Relaxed structures from a DFT study of a C vacancy near the interface of SiO2 on 4H-SiC(11-20)

They can include metastable forms and reference structures, such as a clean host or a free molecule. Learned potentials proposed many of the starting structures, and made any amorphous part.

A periodic cell (C159H8O114Si212, charge -1, net moment 1 μB), relaxed in HSE06:
493
Lattice="10.6618 10.0772 0 -10.6618 10.0772 0 0.455 0.5969 26.1351" pbc="T T T"
C -2.555 12.19 0.545
C 8.105 12.191 0.546
C -4.243 9.518 0.621
C 6.414 9.519 0.624
Si -7.863 10.227 0.635
Si 2.801 10.225 0.64
C 2.829 12.149 0.598
C -7.835 12.152 0.597
Si 4.572 5.186 0.741
C -6.109 7.074 0.669
C 4.547 7.074 0.666
Si -4.315 7.619 0.681
Si 6.34 7.619 0.678
Si -2.541 10.284 0.735
Si 8.117 10.285 0.733
Si 4.575 15.263 0.741
Si 1.026 2.636 0.785
C 0.938 4.532 0.803
C -4.322 4.595 0.843
Si -0.736 5.351 0.814
C -0.611 7.22 0.761
C -9.586 9.512 0.757
C 1.08 9.511 0.771
Si 1.026 12.709 0.783
Si -4.33 12.801 0.787
Si 6.332 12.803 0.79
C 0.936 14.605 0.795
C -4.326 14.67 0.839
Si -0.739 15.427 0.807
C -0.612 17.296 0.751
Si 1.174 7.668 0.926
Si 1.174 17.745 0.903
Si 0.127 0.169 2.234
Si -1.639 2.728 2.156
C -3.387 7.106 2.237
C 7.27 7.106 2.232
C -6.987 9.614 2.203
C 3.675 9.614 2.208
C -1.645 9.656 2.247
C 9.015 9.656 2.241
Si -5.211 10.222 2.171
Si 0.129 10.244 2.245
Si 5.449 10.223 2.175
Si -6.963 12.742 2.198
Si 3.699 12.741 2.199
Si -1.639 12.803 2.155
Si -1.615 17.847 2.246
C 0.121 2.054 2.273
C 3.686 4.549 2.256
C -1.631 4.619 2.291
Si -3.408 5.223 2.332
Si 1.914 5.16 2.314
Si -6.94 7.71 2.26
Si 3.72 7.71 2.266
Si -1.611 7.769 2.257
C -5.2 12.11 2.269
C 0.122 12.128 2.273
C 5.463 12.111 2.271
C 3.686 14.626 2.255
C -1.634 14.694 2.284
Si 1.914 15.236 2.303
Si -3.411 15.299 2.327
C 1.985 7.031 2.408
C 1.986 17.107 2.382
C -4.303 9.614 3.732
C 6.357 9.614 3.733
C -7.868 12.134 3.747
C 2.794 12.133 3.748
C -2.527 12.163 3.73
C 8.135 12.164 3.731
Si 1.014 2.68 3.808
C -4.31 4.57 3.828
C 1.021 4.562 3.839
Si -0.746 5.213 3.829
Si 4.579 5.198 3.797
C -6.044 7.097 3.782
C -0.741 7.113 3.804
C 4.612 7.098 3.787
Si -4.277 7.73 3.78
Si 6.379 7.73 3.777
C -9.633 9.608 3.769
C 1.03 9.606 3.783
Si -7.86 10.243 3.756
Si 2.802 10.241 3.763
Si -2.532 10.269 3.775
Si 8.127 10.271 3.771
Si -4.31 12.757 3.794
Si 1.014 12.753 3.807
Si 6.352 12.757 3.796
C -4.312 14.647 3.824
C 1.019 14.636 3.828
Si -0.749 15.288 3.819
Si 4.582 15.274 3.795
C -0.744 17.19 3.789
Si 1.038 17.795 3.832
Si 1.04 7.717 3.868
Si 0.134 0.169 5.315
C 0.13 2.059 5.334
Si -1.643 2.694 5.304
C -1.639 4.58 5.346
C 3.689 4.572 5.326
C -3.4 7.103 5.32
C 7.255 7.103 5.315
Si -6.957 7.722 5.314
Si -1.628 7.732 5.341
Si 3.699 7.722 5.329
C -6.971 9.611 5.294
C -1.645 9.623 5.311
C 3.689 9.612 5.301
C 9.015 9.624 5.304
Si -5.196 10.243 5.292
Si 0.137 10.239 5.33
Si 5.463 10.242 5.294
C -5.199 12.135 5.32
C 0.129 12.132 5.333
C 5.464 12.135 5.322
Si -6.977 12.76 5.3
Si -1.643 12.768 5.302
Si 3.686 12.758 5.301
C 3.691 14.648 5.323
C -1.641 14.655 5.337
Si -3.418 15.284 5.346
Si 1.918 15.279 5.346
C 1.929 17.174 5.35
Si -1.637 17.81 5.323
Si -3.414 5.207 5.351
Si 1.916 5.205 5.366
C 1.923 7.101 5.405
C -6.071 7.099 6.843
C -9.639 9.613 6.848
C -4.309 9.614 6.833
C 6.351 9.614 6.833
Si -7.864 10.244 6.838
Si 8.126 10.249 6.845
C -7.867 12.136 6.833
C -2.536 12.142 6.839
C 2.795 12.138 6.835
C 8.126 12.143 6.84
C -0.738 17.183 6.85
Si 1.02 2.691 6.875
C -4.306 4.575 6.873
C 1.03 4.581 6.89
Si -0.744 5.211 6.881
Si 4.578 5.206 6.865
C -0.74 7.106 6.878
C 4.581 7.1 6.852
Si -4.296 7.726 6.853
Si 6.358 7.725 6.851
C 1.022 9.615 6.871
Si -2.532 10.248 6.852
Si 2.798 10.241 6.85
Si -4.313 12.763 6.859
Si 1.018 12.763 6.869
Si 6.35 12.763 6.862
C -4.307 14.652 6.869
C 1.027 14.652 6.872
Si -0.745 15.287 6.864
Si 4.583 15.282 6.86
Si 1.034 17.804 6.869
Si 1.035 7.727 6.964
C 0.125 2.058 8.403
Si -1.646 2.691 8.389
C -1.637 4.577 8.4
C 3.692 4.567 8.391
Si -3.409 5.209 8.403
Si 1.917 5.221 8.442
C -3.406 7.103 8.385
C 7.269 7.102 8.369
Si -6.966 7.723 8.374
Si -1.622 7.728 8.414
Si 3.69 7.718 8.405
C -6.977 9.61 8.371
C -1.647 9.62 8.386
C 3.683 9.612 8.381
C 9.015 9.617 8.377
Si -5.203 10.244 8.376
Si 5.455 10.243 8.379
Si 0.13 10.252 8.408
C -5.204 12.137 8.39
C 0.124 12.15 8.402
C 5.457 12.139 8.392
Si -6.982 12.761 8.376
Si -1.647 12.769 8.384
Si 3.68 12.763 8.377
C -1.634 14.657 8.388
C 3.691 14.652 8.389
Si -3.407 15.286 8.395
Si 1.919 15.286 8.404
C 1.922 17.181 8.396
Si -1.629 17.807 8.382
Si 0.128 20.326 8.388
C 1.915 7.112 8.546
C -4.305 4.575 9.932
C 1.031 4.558 9.939
Si -0.731 5.217 9.932
Si 4.605 5.189 9.918
C -6.077 7.097 9.895
C -0.745 7.103 9.947
C 4.647 7.076 9.864
Si -4.304 7.726 9.91
Si 6.383 7.726 9.903
C -9.65 9.619 9.925
C -4.32 9.613 9.91
C 6.347 9.616 9.909
C 1 9.668 9.945
Si -7.873 10.239 9.911
Si -2.543 10.249 9.916
Si 2.779 10.244 9.919
Si 8.119 10.249 9.912
C -7.875 12.124 9.894
C -2.541 12.143 9.917
C 2.786 12.143 9.898
C 8.116 12.141 9.919
Si -4.314 12.759 9.933
Si 1.011 12.774 9.947
Si 6.342 12.763 9.936
C -4.285 14.644 9.924
C 1.031 14.661 9.939
Si -0.742 15.29 9.919
Si 4.584 15.282 9.925
C -0.734 17.184 9.913
Si 1.034 17.808 9.928
Si 1.016 2.689 9.95
Si 1.037 7.773 10.237
C 3.743 4.51 11.441
C -1.634 4.577 11.448
Si 2.002 5.244 11.443
C -3.411 7.107 11.438
C 7.293 7.105 11.427
Si 3.662 7.639 11.35
Si -6.962 7.713 11.425
C -6.987 9.601 11.447
C -1.668 9.631 11.449
C 3.667 9.59 11.437
C 9.005 9.624 11.444
Si -5.22 10.245 11.447
Si 5.426 10.241 11.441
Si -6.983 12.739 11.42
Si 3.665 12.76 11.426
C -1.628 14.667 11.448
Si -1.608 17.816 11.449
C 0.105 2.076 11.5
Si -1.662 2.694 11.455
Si -3.408 5.209 11.461
Si -1.646 7.735 11.454
Si 0.102 10.304 11.467
Si 10.778 10.26 11.465
C -5.207 12.125 11.469
C 5.441 12.143 11.472
C 0.097 12.194 11.504
Si -1.668 12.783 11.455
C 3.694 14.644 11.457
Si -3.402 15.288 11.454
Si 1.929 15.291 11.474
C 1.927 17.184 11.456
C 4.658 7.019 12.841
Si 0.953 7.825 12.756
Si -0.711 5.246 12.946
C -6.023 7.037 12.898
Si 6.375 7.74 12.919
C -7.932 12.109 12.895
C 2.723 12.12 12.896
Si 1.016 2.736 13.034
C -4.288 4.573 13.014
C 1.078 4.624 13.009
Si 4.605 5.15 12.974
C -0.778 7.119 12.999
Si -4.291 7.742 12.952
C -4.367 9.63 12.983
C 6.301 9.63 12.966
C 0.959 9.691 13.004
Si -7.903 10.236 12.978
Si -2.589 10.235 12.977
Si 2.743 10.235 12.953
Si 8.076 10.232 12.971
C -2.582 12.132 12.987
C 8.08 12.128 12.987
Si -4.336 12.765 13.023
Si 6.325 12.765 13.025
C -4.276 14.646 13.005
C 1.077 14.709 13.046
Si 4.594 15.238 13
Si -0.715 15.318 12.96
C -0.711 17.199 12.994
Si 1.069 17.827 13.005
C 0.994 19.7 12.999
Si 1.006 12.811 13.057
C 2.041 7.232 14.331
Si 3.838 7.688 14.299
Si -1.682 2.744 14.427
Si -6.813 7.69 14.391
C 3.702 9.528 14.429
Si -7.104 12.687 14.411
Si 3.559 12.672 14.416
Si -1.695 12.825 14.432
C -1.623 4.622 14.461
Si -3.378 5.308 14.489
Si 1.975 5.357 14.507
C -3.42 7.168 14.503
C 7.248 7.171 14.48
Si -1.66 7.717 14.52
C -6.956 9.531 14.476
C -1.696 9.574 14.462
C 8.979 9.568 14.453
Si 0.011 10.244 14.5
Si 5.426 10.222 14.542
Si 10.689 10.229 14.495
C -5.316 12.129 14.549
C 5.346 12.12 14.546
C -1.633 14.704 14.467
Si -3.386 15.39 14.478
C 2.068 17.294 14.527
Si -1.655 17.791 14.51
C 0.062 2.048 14.572
C 3.714 4.512 14.555
Si -5.228 10.231 14.566
C 0.046 12.139 14.596
C 3.717 14.577 14.582
Si 1.986 15.413 14.59
H 8.483 9.946 15.353
H -2.195 9.952 15.361
H -7.79 12.176 15.614
H 2.87 12.16 15.617
O -5.922 7.276 15.734
O 4.719 7.272 15.661
O 3.033 9.456 15.724
O -4.236 5.006 15.849
O 0.975 5.119 15.773
O -0.977 6.943 15.844
Si 1.75 8.397 15.838
O -7.617 9.494 15.782
O -4.481 9.476 15.825
O 0.541 9.471 15.838
O 6.165 9.469 15.806
O -5.197 12.789 15.839
O 5.471 12.764 15.845
O -4.248 15.106 15.838
O 0.951 15.158 15.818
O -0.976 17.019 15.838
O 0.549 19.553 15.849
Si -0.632 5.341 15.879
Si 6.249 7.824 15.933
Si -0.655 15.414 15.896
Si 1.774 18.501 15.946
O 0.35 2.46 15.954
Si -4.386 7.831 15.962
O -2.221 12.445 15.958
O 8.471 12.438 15.959
O 0.32 12.546 15.982
Si -5.691 14.376 15.955
Si 4.987 14.351 15.972
Si -0.951 2.839 16.915
Si -0.992 12.922 16.928
O -1.023 4.454 17.193
O 1.673 7.594 17.239
O -1.073 14.538 17.206
O 1.661 17.719 17.347
O 4.355 4.603 17.406
O -3.743 7.504 17.422
O 6.869 7.506 17.409
O 4.36 14.661 17.417
O -0.945 2.111 18.324
O -0.992 12.195 18.335
Si 1.722 7.769 18.842
Si -3.513 8.126 18.908
Si 7.111 8.129 18.895
Si 1.7 17.895 18.945
O -2.076 8.881 18.977
O 8.565 8.855 18.969
Si -6.115 14.352 18.964
Si 4.54 14.353 18.98
O 3.289 8.042 19.15
O 5.821 9.081 19.147
O -4.825 9.045 19.154
O -7.391 8.061 19.252
O 0.603 8.865 19.277
O -6.721 12.913 19.288
O 4.058 12.864 19.293
O -4.552 14.347 19.342
O 0.584 19.006 19.336
O 6.091 14.46 19.391
O 3.643 10.426 19.631
O -6.932 10.455 19.615
O 1.413 6.445 19.737
Si 4.361 9.025 19.832
O 1.367 16.577 19.834
Si -1.351 2.141 19.88
O 3.775 5.342 19.874
Si -6.27 9.036 19.866
Si -1.337 12.2 19.904
O 3.676 15.369 19.86
Si -0.821 9.203 19.97
Si -0.871 19.295 19.985
O -3.465 7.084 20.135
O 7.132 7.082 20.12
O 7.765 12.589 20.095
O -2.886 12.524 20.177
O 1.699 1.961 20.283
Si -7.369 11.828 20.256
Si 3.311 11.835 20.254
O 1.733 12.144 20.257
O -0.931 10.742 20.411
O 9.629 10.752 20.421
Si -3.792 13.765 20.646
Si 6.873 13.804 20.646
O -0.497 3.203 20.741
Si 2.465 5.708 20.736
O -0.498 13.286 20.748
Si 2.435 15.805 20.785
Si 0.989 2.985 21.309
O 1.754 4.403 21.348
O -2.924 4.887 21.343
Si 0.987 13.094 21.325
O -2.956 14.963 21.313
O -0.911 8.439 21.387
O 4.541 8.646 21.392
O -6.078 8.675 21.427
O 1.701 14.533 21.436
O -0.951 18.52 21.392
Si -3.483 6.375 21.584
Si -3.524 16.446 21.57
O -6.93 11.862 21.807
O 3.741 11.867 21.806
O -4.848 13.317 21.759
O 5.837 13.314 21.761
O 2.983 6.617 21.979
O 3.025 16.706 21.997
O -5 6.392 22.16
O 5.628 6.382 22.166
Si -6.257 7.387 22.386
Si 4.365 7.374 22.372
O -2.542 7.038 22.715
Si -5.655 12.289 22.681
Si 5.016 12.295 22.679
O -2.577 17.105 22.701
O 1.019 2.338 22.8
Si -1.654 8.38 22.814
O 1.023 12.404 22.799
Si -1.687 18.444 22.819
O -4.748 11.015 23.016
O 5.908 11.013 23.019
O -2.65 9.602 23.14
O 7.988 9.591 23.156
O -6.271 7.888 23.917
O 4.346 7.889 23.901
Si -3.455 10.747 23.947
O -0.523 8.293 23.977
Si 7.197 10.748 23.954
O -2.571 12.107 23.965
O 8.085 12.107 23.966
O -6.132 12.987 24.044
O 4.539 12.995 24.042
O -0.547 18.356 23.975
O -0.619 3.776 24.08
O -0.613 13.85 24.08
Si 0.863 3.149 24.185
Si 0.867 13.217 24.185
O 2.227 4.034 24.369
O 2.232 14.101 24.37
O -3.061 4.561 24.47
O -3.06 14.635 24.466
Si -2.011 3.305 24.783
Si -2.007 13.382 24.783
Si 3.642 3.666 25.142
Si 3.647 13.741 25.143
Si -6.702 8.344 25.394
Si 3.947 8.341 25.391
Si -0.355 8.974 25.427
O -4.17 10.465 25.402
O 6.483 10.474 25.409
Si -0.365 19.05 25.419
Si -2.886 5.788 25.542
O -3.208 7.406 25.49
O 7.447 7.404 25.486
O -6.789 9.981 25.499
O 3.865 9.977 25.5
O 9.146 10.106 25.547
Si -2.891 15.863 25.538
O 0.961 20.026 25.55
O 0.771 2.456 25.649
O 4.325 5.087 25.555
O 0.967 9.95 25.564
O -1.51 10.105 25.55
O 0.772 12.526 25.649
O 4.326 15.165 25.557
O -1.279 5.643 25.715
O 2.466 7.736 25.741
O -1.283 15.718 25.709
O 2.473 17.818 25.72
H -4.643 12.964 25.753
H 6.017 12.97 25.756
H 1.918 5.53 26.069
H 1.915 15.601 26.06

A periodic cell (C159H8O114Si212, charge -2), relaxed in HSE06:
493
Lattice="10.6618 10.0772 0 -10.6618 10.0772 0 0.455 0.5969 26.1351" pbc="T T T"
C -2.552 12.185 0.548
C 8.107 12.186 0.543
C -4.24 9.514 0.625
C 6.417 9.514 0.623
Si -7.858 10.221 0.636
Si 2.803 10.22 0.643
C -7.832 12.146 0.596
C 2.832 12.145 0.599
Si 4.574 5.181 0.74
C -6.105 7.069 0.67
C 4.551 7.069 0.663
Si -4.311 7.615 0.685
Si 6.344 7.614 0.677
Si -2.538 10.279 0.742
Si 8.12 10.279 0.733
Si 4.578 15.258 0.745
C -0.608 17.289 0.749
Si 1.028 2.63 0.784
C 0.94 4.526 0.796
C -4.32 4.59 0.844
Si -0.735 5.346 0.815
C -0.609 7.215 0.761
C -9.581 9.504 0.756
C 1.082 9.506 0.772
Si 1.029 12.702 0.789
Si -4.326 12.796 0.79
Si 6.334 12.798 0.792
C 0.939 14.598 0.797
C -4.322 14.666 0.839
Si -0.735 15.42 0.811
Si 1.177 7.663 0.923
Si 1.179 17.738 0.904
Si 0.131 0.162 2.234
Si -1.637 2.722 2.156
C -3.383 7.101 2.239
C 7.275 7.1 2.228
C -6.982 9.608 2.203
C 3.677 9.608 2.208
C 9.019 9.65 2.239
Si -5.206 10.216 2.178
Si 5.451 10.217 2.176
Si -6.96 12.736 2.199
Si 3.701 12.735 2.203
Si -1.636 12.796 2.162
Si -1.61 17.84 2.246
C 0.123 2.046 2.268
C 3.689 4.543 2.252
C -1.629 4.613 2.288
Si -3.405 5.218 2.334
Si 1.916 5.155 2.309
Si -6.935 7.704 2.264
Si 3.722 7.704 2.264
Si -1.607 7.763 2.263
C -1.641 9.65 2.251
Si 0.133 10.237 2.253
C -5.196 12.104 2.27
C 0.125 12.122 2.277
C 5.465 12.105 2.27
C 3.69 14.62 2.256
C -1.63 14.688 2.286
Si 1.917 15.228 2.308
Si -3.407 15.294 2.329
C 1.988 7.025 2.399
C 1.991 17.099 2.381
C -4.297 9.608 3.736
C 6.36 9.609 3.73
C -7.864 12.127 3.743
C 2.797 12.127 3.748
C -2.523 12.155 3.734
C 8.136 12.157 3.727
Si 1.017 2.673 3.804
C -4.307 4.565 3.828
C 1.023 4.553 3.828
Si -0.743 5.207 3.829
Si 4.582 5.192 3.796
C -6.038 7.091 3.783
C -0.737 7.107 3.806
C 4.618 7.091 3.779
Si -4.27 7.724 3.787
Si 6.383 7.724 3.776
C -9.627 9.599 3.766
C 1.033 9.6 3.788
Si -7.855 10.236 3.758
Si 2.804 10.234 3.768
Si -2.525 10.261 3.786
Si 8.13 10.265 3.77
Si 1.016 12.744 3.814
Si -4.305 12.75 3.797
Si 6.354 12.752 3.797
C -4.308 14.64 3.823
C 1.022 14.628 3.83
Si -0.745 15.281 3.823
Si 4.585 15.269 3.799
C -0.737 17.183 3.787
Si 1.045 17.787 3.834
Si 1.045 7.71 3.866
C 0.13 2.047 5.322
Si -1.641 2.688 5.302
C -1.637 4.574 5.341
C 3.692 4.564 5.319
C -3.393 7.098 5.324
C 7.264 7.097 5.308
Si -6.949 7.717 5.318
Si 3.703 7.714 5.324
C -6.964 9.605 5.294
C -1.638 9.614 5.32
C 3.692 9.606 5.3
C 9.018 9.616 5.3
Si -10.525 10.237 5.311
Si -5.187 10.236 5.299
Si 0.145 10.227 5.349
Si 5.464 10.237 5.295
C -5.194 12.128 5.32
C 0.134 12.122 5.339
C 5.465 12.13 5.32
Si -6.973 12.754 5.299
Si -1.638 12.758 5.31
Si 3.687 12.752 5.305
C -1.637 14.647 5.338
C 3.693 14.643 5.325
Si -3.414 15.278 5.346
C 1.936 17.165 5.349
Si -1.63 17.803 5.321
Si -3.41 5.203 5.353
Si 1.918 5.198 5.358
C 1.927 7.092 5.388
Si -1.617 7.723 5.356
Si 1.921 15.269 5.352
C -6.061 7.098 6.846
C 4.6 7.095 6.833
Si 6.364 7.721 6.844
C -9.634 9.601 6.841
C -4.297 9.61 6.839
C 6.354 9.611 6.829
Si -7.859 10.238 6.838
Si 8.126 10.245 6.841
C -7.866 12.128 6.826
C -2.53 12.132 6.845
C 2.799 12.133 6.837
C 8.124 12.136 6.833
C -0.732 17.175 6.846
Si 1.018 2.677 6.863
C -4.306 4.574 6.872
C 1.026 4.558 6.866
Si -0.741 5.204 6.881
Si 4.58 5.202 6.861
C -0.728 7.096 6.886
Si -4.278 7.722 6.866
C 1.032 9.6 6.885
Si -2.514 10.234 6.871
Si 2.801 10.232 6.859
Si 1.02 12.748 6.883
Si -4.306 12.757 6.863
Si 6.35 12.762 6.861
C -4.303 14.646 6.865
C 1.028 14.642 6.877
Si -0.744 15.278 6.869
Si 4.587 15.282 6.862
Si 1.04 17.795 6.868
Si 1.057 7.703 6.973
C 0.114 2.029 8.377
Si -1.647 2.687 8.381
C -1.646 4.569 8.39
C 3.694 4.558 8.381
Si -3.405 5.214 8.403
Si 1.913 5.204 8.414
C -3.383 7.106 8.396
C 7.278 7.101 8.36
Si -6.961 7.722 8.377
Si 3.688 7.705 8.384
C -6.973 9.607 8.37
C -1.628 9.606 8.406
C 3.687 9.61 8.383
C 9.015 9.61 8.37
Si -5.196 10.242 8.381
Si 5.454 10.244 8.378
C -5.202 12.133 8.388
C 0.131 12.127 8.416
C 5.459 12.143 8.391
Si -6.98 12.759 8.371
Si -1.638 12.756 8.394
Si 3.682 12.767 8.379
C -1.635 14.649 8.39
C 3.693 14.657 8.389
Si -3.41 15.284 8.394
Si 1.919 15.283 8.409
C 1.925 17.178 8.396
Si -1.627 17.802 8.377
Si 0.125 20.311 8.376
C 1.949 7.068 8.489
Si -1.568 7.71 8.463
Si 0.165 10.204 8.463
C 4.664 7.1 9.844
Si 0.997 2.655 9.92
C 0.988 4.481 9.873
C -4.304 4.587 9.931
Si -0.738 5.215 9.924
Si 4.583 5.22 9.909
C -6.071 7.104 9.898
Si -4.29 7.73 9.919
Si 6.385 7.736 9.889
C -9.652 9.618 9.92
C -4.316 9.62 9.918
C 6.354 9.63 9.906
Si -7.873 10.24 9.907
Si -2.531 10.245 9.929
Si 2.778 10.256 9.927
Si 8.121 10.254 9.905
C -7.882 12.119 9.882
C -2.547 12.144 9.923
C 8.117 12.146 9.914
C 2.79 12.161 9.896
Si -4.32 12.768 9.931
Si 6.347 12.78 9.932
C -4.302 14.653 9.92
C 1.027 14.663 9.942
Si -0.747 15.29 9.92
Si 4.585 15.29 9.927
C -0.737 17.185 9.912
Si 1.031 17.808 9.927
C -0.681 7.077 9.99
C 1.044 9.616 9.999
Si 1.012 12.769 9.955
Si 1.347 7.567 10.467
Si 1.863 5.247 11.349
Si 3.634 7.795 11.262
C 3.671 4.568 11.415
C -3.398 7.119 11.448
C 7.28 7.117 11.421
Si -6.962 7.722 11.424
C -6.991 9.609 11.446
C 9.001 9.629 11.44
C 3.711 9.691 11.445
Si -5.226 10.263 11.446
Si 5.446 10.29 11.44
Si -7.013 12.778 11.404
Si 3.666 12.774 11.424
C -1.641 14.673 11.447
Si -3.418 15.3 11.446
Si -1.62 17.823 11.445
C 0.096 2.072 11.491
Si -1.666 2.702 11.453
C -1.641 4.577 11.453
Si -3.406 5.223 11.463
Si -1.607 7.73 11.457
C -1.658 9.633 11.462
Si 0.124 10.284 11.475
Si 10.772 10.263 11.46
C -5.232 12.151 11.464
C 0.094 12.193 11.512
C 5.454 12.181 11.471
Si -1.669 12.785 11.458
C 3.691 14.658 11.459
Si 1.923 15.298 11.476
C 1.924 17.191 11.457
C 4.584 7.066 12.795
Si 4.553 5.192 12.94
C -6.026 7.053 12.9
Si 0.956 7.846 12.854
Si 6.332 7.76 12.894
C -7.946 12.129 12.883
C 2.717 12.147 12.9
Si 1 2.754 13.021
C -4.294 4.594 13.021
C 1.052 4.641 12.994
Si -0.73 5.265 12.954
C -0.793 7.136 13.042
Si -4.29 7.758 12.951
C -4.371 9.649 12.984
C 0.956 9.722 13.049
C 6.299 9.651 12.965
Si -2.587 10.245 12.981
Si 8.071 10.242 12.968
Si -7.91 10.253 12.969
Si 2.742 10.264 12.96
C -2.598 12.148 12.989
C 8.075 12.137 12.988
Si -4.355 12.788 13.014
Si 6.325 12.789 13.026
C -4.316 14.673 12.99
C 1.065 14.723 13.048
Si -0.729 15.329 12.957
Si 4.588 15.255 13.001
C -0.72 17.209 12.99
Si 1.061 17.837 13.001
C 0.988 19.709 12.996
Si 0.995 12.822 13.061
Si 3.809 7.711 14.292
Si -1.692 2.755 14.427
C 2.026 7.25 14.4
Si -6.821 7.708 14.387
C 3.693 9.551 14.438
C 8.972 9.579 14.448
Si -7.12 12.71 14.396
Si 3.552 12.692 14.416
Si -1.713 12.843 14.433
C 3.692 4.536 14.54
C -1.644 4.633 14.471
Si -3.391 5.329 14.496
Si 1.952 5.374 14.503
C -3.438 7.19 14.517
C 7.219 7.19 14.457
Si -1.677 7.734 14.541
C -6.965 9.55 14.47
C -1.704 9.595 14.483
Si 5.419 10.241 14.538
Si 10.681 10.241 14.489
Si 0.006 10.269 14.529
C 5.34 12.141 14.544
C -5.333 12.15 14.541
C -1.659 14.723 14.461
Si -3.415 15.411 14.461
C 2.059 17.31 14.525
Si -1.679 17.805 14.494
C 0.052 2.06 14.566
Si -5.238 10.252 14.56
C 0.032 12.166 14.609
C 3.705 14.597 14.586
Si 1.97 15.43 14.589
H 8.474 9.958 15.347
H -2.212 9.979 15.374
O 4.708 7.289 15.646
H -7.805 12.202 15.6
H 2.867 12.182 15.62
O -5.943 7.3 15.741
O 3.024 9.493 15.735
O 0.95 5.116 15.765
O -7.629 9.518 15.776
O -4.501 9.5 15.831
O 6.159 9.488 15.804
O -5.218 12.813 15.832
O 5.466 12.785 15.845
O -4.268 15.129 15.828
O 0.925 15.189 15.814
O -1.011 17.04 15.833
O 0.539 19.568 15.849
O -4.251 5.03 15.859
Si -0.654 5.352 15.885
O -1.005 6.951 15.873
Si 6.236 7.842 15.918
Si 1.747 8.424 15.869
O 0.532 9.495 15.874
Si -5.713 14.4 15.938
Si -0.683 15.436 15.889
Si 1.767 18.52 15.939
O 0.346 2.464 15.952
Si -4.406 7.855 15.964
O 8.466 12.44 15.961
O -2.238 12.47 15.964
O 0.305 12.585 15.993
Si 4.975 14.369 15.971
Si -0.954 2.843 16.912
Si -1.011 12.952 16.931
O -1.032 4.456 17.2
O -1.098 14.569 17.207
O 1.671 7.622 17.274
O 1.659 17.737 17.342
O 4.342 4.618 17.4
O -3.764 7.528 17.428
O 6.856 7.525 17.399
O 4.346 14.672 17.421
O -0.94 2.113 18.322
O -1.007 12.223 18.339
Si 1.718 7.784 18.87
Si -3.52 8.144 18.91
Si 7.105 8.14 18.884
Si 1.701 17.901 18.938
O -2.08 8.894 18.982
O 8.563 8.864 18.966
Si -6.124 14.355 18.952
Si 4.535 14.353 18.977
O 3.288 8.037 19.187
O -4.827 9.069 19.171
O 5.817 9.094 19.153
O -7.386 8.053 19.25
O 0.605 8.885 19.308
O -6.707 12.905 19.274
O 4.066 12.858 19.286
O -4.562 14.361 19.341
O 0.586 19.011 19.338
O 6.085 14.467 19.391
O -6.964 10.449 19.614
O 3.628 10.426 19.643
O 1.4 6.457 19.761
Si 4.361 9.033 19.846
O 1.365 16.582 19.827
Si -1.351 2.147 19.875
O 3.755 5.329 19.873
Si -6.278 9.041 19.868
Si -1.348 12.214 19.906
O 3.665 15.354 19.872
Si -0.829 9.217 19.979
Si -0.872 19.302 19.981
O -3.471 7.098 20.134
O 7.13 7.091 20.111
O 7.764 12.597 20.088
Si -7.371 11.834 20.247
O -2.898 12.532 20.18
O 1.7 1.985 20.277
Si 3.308 11.844 20.254
O 1.734 12.167 20.256
O -0.942 10.757 20.414
O 9.627 10.758 20.421
Si -3.802 13.777 20.642
Si 6.872 13.81 20.641
O -0.502 3.208 20.743
Si 2.458 5.714 20.745
O -0.507 13.294 20.756
Si 2.425 15.81 20.786
Si 0.984 2.995 21.312
O -2.926 4.896 21.334
Si 0.98 13.105 21.329
O -2.956 14.972 21.303
O 1.742 4.415 21.366
O -0.924 8.451 21.393
O -6.088 8.683 21.431
O 4.551 8.659 21.407
O 1.681 14.55 21.447
O -0.95 18.525 21.389
Si -3.488 6.383 21.58
Si -3.523 16.455 21.559
O -6.924 11.864 21.796
O 3.742 11.879 21.805
O -4.853 13.333 21.762
O 5.843 13.318 21.762
O 2.989 6.623 21.982
O 3.018 16.714 21.996
O -5.007 6.396 22.152
O 5.631 6.385 22.158
Si -6.262 7.391 22.385
Si 4.371 7.379 22.375
O -2.549 7.039 22.715
Si -5.655 12.294 22.677
Si 5.019 12.3 22.68
O -2.576 17.109 22.692
O 1.02 2.336 22.798
Si -1.661 8.381 22.821
O 1.024 12.405 22.798
Si -1.685 18.447 22.816
O -4.745 11.023 23.015
O 5.909 11.015 23.017
O -2.659 9.601 23.148
O 7.989 9.593 23.153
O -6.269 7.885 23.918
O 4.357 7.886 23.905
O -0.527 8.292 23.979
Si 7.198 10.749 23.954
Si -3.457 10.751 23.953
O -2.567 12.106 23.967
O 8.087 12.106 23.964
O -6.136 12.982 24.043
O 4.544 12.997 24.043
O -0.546 18.355 23.971
O -0.617 3.772 24.08
O -0.61 13.847 24.082
Si 0.865 3.146 24.185
Si 0.871 13.215 24.188
O 2.229 4.03 24.366
O 2.236 14.098 24.37
O -3.058 4.558 24.469
O -3.056 14.632 24.466
Si -2.009 3.302 24.786
Si -2.003 13.379 24.789
Si 3.643 3.662 25.144
Si 3.65 13.738 25.148
Si -6.698 8.339 25.397
Si 3.951 8.338 25.393
Si -0.356 8.971 25.432
O -4.169 10.467 25.407
O 6.485 10.472 25.407
Si -0.361 19.044 25.419
Si -2.885 5.784 25.544
O -3.206 7.402 25.491
O 7.451 7.399 25.483
O -6.786 9.975 25.498
O 3.868 9.975 25.5
O 9.149 10.101 25.545
Si -2.888 15.859 25.54
O 0.965 20.019 25.548
O 0.775 2.449 25.645
O 4.329 5.083 25.552
O 0.966 9.948 25.566
O -1.51 10.102 25.553
O 0.776 12.523 25.65
O 4.328 15.162 25.559
O -1.277 5.639 25.712
O 2.467 7.735 25.733
O -1.28 15.713 25.711
O 2.476 17.812 25.72
H -4.638 12.962 25.753
H 6.02 12.968 25.755
H 1.917 5.524 26.061
H 1.919 15.595 26.063
